Relaxed surfaces of CuNiGe4LaY5 (P2/c)

Miller indices refer to the conventional cell with roughly a = 9.2 Å, b = 10.9 Å, c = 5.8 Å, beta = 107.5°. A slab's termination, or an adsorbate's site, needn't be the most stable one. Unless it was free, the lattice is the bulk crystal's, which may come from another functional.

A (010) slab with N added as an adsorbate (2 Cu, 8 Ge, 2 La, 1 N, 2 Ni and 10 Y atoms), relaxed in RPBE with the first 12 atoms held:
25
Lattice="5.8944 0 0 -2.7403 8.9337 0 0 0 24.2652" pbc="T T F"
La 1.474 0 6.513
Y 4.485 2.993 6.876
Y 1.616 5.94 6.876
Cu 4.421 0 7.425
Ge 1.524 3.02 7.381
Ge -1.317 5.914 7.381
Ni 0.103 4.467 8.914
Ge 3.044 1.436 9.019
Ge 3.057 7.497 9.019
Y 0.123 1.514 9.693
Y 0.084 7.419 9.693
Y 3.051 4.467 9.802
Y 0.145 4.458 11.983
Y 3.045 1.535 12.056
Y 2.985 7.413 12.082
Ge 0.059 1.44 12.737
Ge 0.067 7.465 12.754
Ni 3.044 4.494 12.852
Cu -1.344 8.89 14.214
Ge 4.48 3.028 14.31
Ge 1.601 5.917 14.431
Y -1.36 5.858 14.855
Y 1.549 2.828 15.074
La 4.182 0.129 15.483
N 2.137 0.854 15.772

A (010) slab with N added as an adsorbate (2 Cu, 8 Ge, 2 La, 1 N, 2 Ni and 10 Y atoms), relaxed in RPBE with the first 12 atoms held:
25
Lattice="5.8944 0 0 -2.7403 8.9337 0 0 0 24.2652" pbc="T T F"
La 1.474 0 6.513
Y 4.485 2.993 6.876
Y 1.616 5.94 6.876
Cu 4.421 0 7.425
Ge 1.524 3.02 7.381
Ge -1.317 5.914 7.381
Ni 0.103 4.467 8.914
Ge 3.044 1.436 9.019
Ge 3.057 7.497 9.019
Y 0.123 1.514 9.693
Y 0.084 7.419 9.693
Y 3.051 4.467 9.802
Y 0.074 4.448 11.928
Y 3.04 7.456 12.088
Y 3.047 1.519 12.182
Ge 0.081 1.468 12.684
Ge 0.118 7.422 12.706
Ni 3.07 4.519 12.886
Ge 1.55 5.876 14.341
Cu -1.283 8.905 14.281
Ge 4.432 3.095 14.417
N 3.009 1.525 14.547
Y -1.393 5.973 14.887
Y 1.434 2.963 14.965
La 1.681 8.909 15.325

A (010) slab (2 Cu, 8 Ge, 2 La, 2 Ni and 10 Y atoms), relaxed in RPBE with the first 12 atoms held:
24
Lattice="5.8944 0 0 -2.7403 8.9337 0 0 0 24.2652" pbc="T T F"
La 1.474 0 6.513
Y 4.485 2.993 6.876
Y 1.616 5.94 6.876
Cu 4.421 0 7.425
Ge 1.524 3.02 7.381
Ge -1.317 5.914 7.381
Ni 0.103 4.467 8.914
Ge 3.044 1.436 9.019
Ge 3.057 7.497 9.019
Y 0.123 1.514 9.693
Y 0.084 7.419 9.693
Y 3.051 4.467 9.802
Y 0.1 4.467 11.969
Y 3.081 1.521 12.075
Y 3.028 7.414 12.07
Ge 0.113 1.432 12.75
Ge 0.102 7.505 12.76
Ni 3.049 4.48 12.864
Cu 1.482 0.009 14.367
Ge 4.473 3.018 14.38
Ge 1.618 5.924 14.38
Y 1.543 2.997 14.894
Y -1.345 5.943 14.897
La 4.42 0.009 15.264
